Relaxed crystal structures

Co2Sn2Ge (P-6m2), relaxed in r2SCAN:
{"group": "P-6m2", "cell": {"a": 3.454, "c": 8.62}, "sites": [["Co", "2g", 0, 0, 0.1472], ["Sn", "2h", "1/3", "2/3", 0.3337], ["Ge", "1e", "2/3", "1/3", 0]]}

Co2Sn2Ge (P-3m1), relaxed in r2SCAN:
{"group": "P-3m1", "cell": {"a": 4.161, "c": 5.385}, "sites": [["Ge", "1a", 0, 0, 0], ["Co", "2d", "1/3", "2/3", 0.1464], ["Sn", "2d", "1/3", "2/3", 0.657]]}

Co2Ge3 (P-3m1), no spin, relaxed in r2SCAN:
{"group": "P-3m1", "cell": {"a": 4.042, "c": 4.791}, "sites": [["Ge", "1a", 0, 0, 0], ["Co", "2d", "1/3", "2/3", 0.1522], ["Ge", "2d", "1/3", "2/3", 0.6471]]}

Co2Sn2Ge (P-4c2), relaxed in r2SCAN:
{"group": "P-4c2", "cell": {"a": 5.962, "c": 9.311}, "sites": [["Co", "2b", 0.5, 0.5, 0.25], ["Co", "2c", 0, 0, 0], ["Co", "4i", 0, 0.5, 0.143], ["Ge", "4f", 0.1792, 0.1792, 0.75], ["Sn", "8j", 0.3407, 0.2123, 0.085]]}

Co2Sn2Ge (Fmmm), relaxed in r2SCAN:
{"group": "Fmmm", "cell": {"a": 5.312, "b": 8.967, "c": 40.656}, "sites": [["Ge", "8h", 0, 0.3473, 0], ["Sn", "8i", 0, 0, 0.0489], ["Co", "8i", 0, 0, 0.5483], ["Co", "16j", 0.25, 0.25, 0.0434], ["Ge", "16m", 0, 0.3217, 0.0907], ["Sn", "8i", 0, 0, 0.1204], ["Co", "16j", 0.25, 0.25, 0.1391], ["Sn", "8i", 0, 0, 0.6576], ["Sn", "16m", 0, 0.3343, 0.6947], ["Sn", "8i", 0, 0, 0.7313], ["Co", "8f", 0.25, 0.25, 0.25]]}

Co2Sn2Ge (P-3m1), relaxed in r2SCAN:
{"group": "P-3m1", "cell": {"a": 4.858, "c": 89.276}, "sites": [["Co", "1a", 0, 0, 0], ["Co", "3e", 0.5, 0, 0], ["Co", "2d", "1/3", "2/3", 0.0231], ["Co", "6i", 0.8332, 0.1668, 0.023], ["Co", "2d", "2/3", "1/3", 0.0452], ["Co", "6i", 0.1664, 0.8336, 0.0457], ["Ge", "2c", 0, 0, 0.068], ["Ge", "2d", "1/3", "2/3", 0.0683], ["Ge", "2d", "2/3", "1/3", 0.0895], ["Co", "6i", 0.1657, 0.8343, 0.0897], ["Ge", "2c", 0, 0, 0.1117], ["Ge", "2d", "1/3", "2/3", 0.1113], ["Ge", "2d", "2/3", "1/3", 0.1334], ["Co", "6i", 0.1679, 0.8321, 0.1331], ["Ge", "2c", 0, 0, 0.1547], ["Ge", "2d", "1/3", "2/3", 0.1548], ["Sn", "2d", "1/3", "2/3", 0.1848], ["Sn", "2d", "2/3", "1/3", 0.1938], ["Sn", "2d", "2/3", "1/3", 0.2259], ["Sn", "2c", 0, 0, 0.2354], ["Sn", "2c", 0, 0, 0.2674], ["Sn", "2d", "1/3", "2/3", 0.2768], ["Sn", "2d", "1/3", "2/3", 0.3088], ["Sn", "2d", "2/3", "1/3", 0.3182], ["Sn", "2d", "2/3", "1/3", 0.3502], ["Sn", "2c", 0, 0, 0.3597], ["Sn", "2c", 0, 0, 0.3917], ["Sn", "2d", "1/3", "2/3", 0.4011], ["Sn", "2d", "1/3", "2/3", 0.4331], ["Sn", "2d", "2/3", "1/3", 0.4425], ["Sn", "2d", "2/3", "1/3", 0.4746], ["Sn", "2c", 0, 0, 0.484]]}

Co2Sn2Ge (Pmma), relaxed in r2SCAN:
{"group": "Pmma", "cell": {"a": 4.944, "b": 3.766, "c": 9.822}, "sites": [["Co", "2a", 0, 0, 0], ["Co", "2e", 0.25, 0, 0.2277], ["Sn", "2e", 0.25, 0, 0.766], ["Sn", "2f", 0.25, 0.5, 0.4078], ["Ge", "2f", 0.25, 0.5, 0.0746]]}

Co2Sn2Ge (Cmcm), relaxed in r2SCAN:
{"group": "Cmcm", "cell": {"a": 3.845, "b": 18.511, "c": 5.06}, "sites": [["Co", "4a", 0, 0, 0], ["Co", "4c", 0, 0.1175, 0.25], ["Sn", "4c", 0, 0.8742, 0.25], ["Ge", "4c", 0, 0.5357, 0.25], ["Sn", "4c", 0, 0.7039, 0.25]]}

Co2Sn2Ge (P-3m1), relaxed in r2SCAN:
{"group": "P-3m1", "cell": {"a": 5.16, "c": 45.49}, "sites": [["Co", "6i", 0.5, 0.5, 0.0472], ["Co", "6i", 0.4999, 0.5001, 0.1293], ["Co", "6i", 0.5001, 0.4999, 0.2119], ["Co", "6i", 0.4999, 0.5001, 0.2938], ["Sn", "2c", 0, 0, 0.0464], ["Sn", "2c", 0, 0, 0.1294], ["Sn", "2c", 0, 0, 0.2117], ["Sn", "2c", 0, 0, 0.2961], ["Sn", "2c", 0, 0, 0.3913], ["Sn", "2c", 0, 0, 0.4646], ["Sn", "2d", "1/3", "2/3", 0], ["Sn", "2d", "1/3", "2/3", 0.3411], ["Sn", "2d", "1/3", "2/3", 0.4081], ["Sn", "2d", "1/3", "2/3", 0.4792], ["Sn", "2d", "1/3", "2/3", 0.5661], ["Sn", "2d", "1/3", "2/3", 0.6581], ["Ge", "2d", "1/3", "2/3", 0.0877], ["Ge", "2d", "1/3", "2/3", 0.1707], ["Ge", "2d", "1/3", "2/3", 0.2533], ["Ge", "2d", "1/3", "2/3", 0.7465], ["Ge", "2d", "1/3", "2/3", 0.8294], ["Ge", "2d", "1/3", "2/3", 0.9123]]}

Co2Sn2Ge (P-3m1), relaxed in r2SCAN:
{"group": "P-3m1", "cell": {"a": 5.108, "c": 52.097}, "sites": [["Co", "6i", 0.5003, 0.4997, 0.0414], ["Co", "6i", 0.4995, 0.5005, 0.1135], ["Co", "6i", 0.5009, 0.4991, 0.1859], ["Co", "6i", 0.498, 0.502, 0.2579], ["Sn", "2c", 0, 0, 0.0407], ["Sn", "2c", 0, 0, 0.1136], ["Sn", "2c", 0, 0, 0.1856], ["Sn", "2c", 0, 0, 0.2595], ["Sn", "2d", "1/3", "2/3", 0.0001], ["Sn", "2d", "1/3", "2/3", 0.3003], ["Sn", "2d", "2/3", "1/3", 0.2991], ["Sn", "2d", "1/3", "2/3", 0.3558], ["Sn", "2c", 0, 0, 0.3687], ["Sn", "2c", 0, 0, 0.4238], ["Sn", "2d", "2/3", "1/3", 0.438], ["Sn", "2d", "2/3", "1/3", 0.493], ["Ge", "2d", "1/3", "2/3", 0.0768], ["Ge", "2d", "1/3", "2/3", 0.1499], ["Ge", "2d", "1/3", "2/3", 0.222], ["Ge", "2d", "2/3", "1/3", 0.2229], ["Ge", "2d", "2/3", "1/3", 0.1495], ["Ge", "2d", "2/3", "1/3", 0.0771]]}

Co2Sn2Ge (P6/mmm), relaxed in r2SCAN:
{"group": "P6/mmm", "cell": {"a": 5.161, "c": 24.536}, "sites": [["Co", "6i", 0.5, 0, 0.0764], ["Co", "6i", 0.5, 0, 0.2285], ["Sn", "2e", 0, 0, 0.0755], ["Sn", "2e", 0, 0, 0.2305], ["Sn", "4h", "1/3", "2/3", 0.3156], ["Sn", "4h", "1/3", "2/3", 0.4363], ["Ge", "2c", "1/3", "2/3", 0], ["Ge", "4h", "1/3", "2/3", 0.1537]]}

Co2Sn2Ge (P6/mmm), no spin, relaxed in r2SCAN:
{"group": "P6/mmm", "cell": {"a": 5.146, "c": 49.496}, "sites": [["Co", "6i", 0.5, 0, 0.0434], ["Co", "6i", 0.5, 0, 0.1189], ["Co", "6i", 0.5, 0, 0.1949], ["Co", "6i", 0.5, 0, 0.2703], ["Sn", "2e", 0, 0, 0.0428], ["Sn", "2e", 0, 0, 0.1192], ["Sn", "2e", 0, 0, 0.1944], ["Sn", "2e", 0, 0, 0.2717], ["Sn", "2c", "1/3", "2/3", 0], ["Sn", "4h", "1/3", "2/3", 0.3139], ["Sn", "4h", "1/3", "2/3", 0.3754], ["Sn", "4h", "1/3", "2/3", 0.4376], ["Sn", "2d", "1/3", "2/3", 0.5], ["Ge", "4h", "1/3", "2/3", 0.0806], ["Ge", "4h", "1/3", "2/3", 0.1569], ["Ge", "4h", "1/3", "2/3", 0.2332]]}
